Relaxed surfaces of Sn5O6 (P21/c)

Miller indices refer to the conventional cell with roughly a = 13.8 Å, b = 4.8 Å, c = 5.8 Å, beta = 92.0°. A slab's termination, or an adsorbate's site, needn't be the most stable one. Unless it was free, the lattice is the bulk crystal's, which may come from another functional.

A (100) slab (12 O and 10 Sn atoms), relaxed in r2SCAN+rVV10 with the first 8 atoms held:
22
Lattice="4.803 0 0 0 5.7559 0 0 0 25.7075" pbc="T T F"
O 1.46 1.517 10.566
O 0.941 4.395 10.566
O 3.261 0.009 11.683
O 3.944 2.887 11.683
Sn 2.397 1.753 12.444
Sn 0.004 4.631 12.444
O 4.039 1.396 14.667
O 3.165 4.274 14.667
Sn 4.787 0.852 7.136
Sn 2.417 3.73 7.136
O 0.858 2.611 7.912
O 1.544 5.489 7.912
O 3.861 1.084 9.005
O 3.344 3.962 9.005
Sn 0.001 2.741 9.792
Sn 2.4 5.619 9.792
Sn 2.527 2.526 15.425
Sn 4.677 5.403 15.425
Sn 0.191 2.837 17.841
Sn 2.211 5.715 17.841
O 0.735 1.071 18.573
O 1.666 3.949 18.573

A (100) slab (12 O and 10 Sn atoms), relaxed in r2SCAN+rVV10:
22
Lattice="4.803 0 0 0 5.7559 0 0 0 25.5638" pbc="T T F"
Sn 0.065 0.137 7.109
Sn 2.337 3.015 7.109
O 1.64 1.246 7.766
O 0.761 4.124 7.766
Sn 4.795 0.846 10.13
Sn 2.409 3.724 10.13
O 0.854 2.597 10.885
O 1.548 5.475 10.885
O 3.866 1.08 12.012
O 3.339 3.958 12.012
Sn 0 2.739 12.782
Sn 2.402 5.617 12.782
O 1.465 1.521 13.552
O 0.937 4.399 13.552
O 3.255 0.004 14.679
O 3.949 2.882 14.679
Sn 2.394 1.755 15.433
Sn 0.008 4.633 15.433
O 4.042 1.355 17.797
O 3.163 4.233 17.797
Sn 2.466 2.464 18.455
Sn 4.738 5.342 18.455
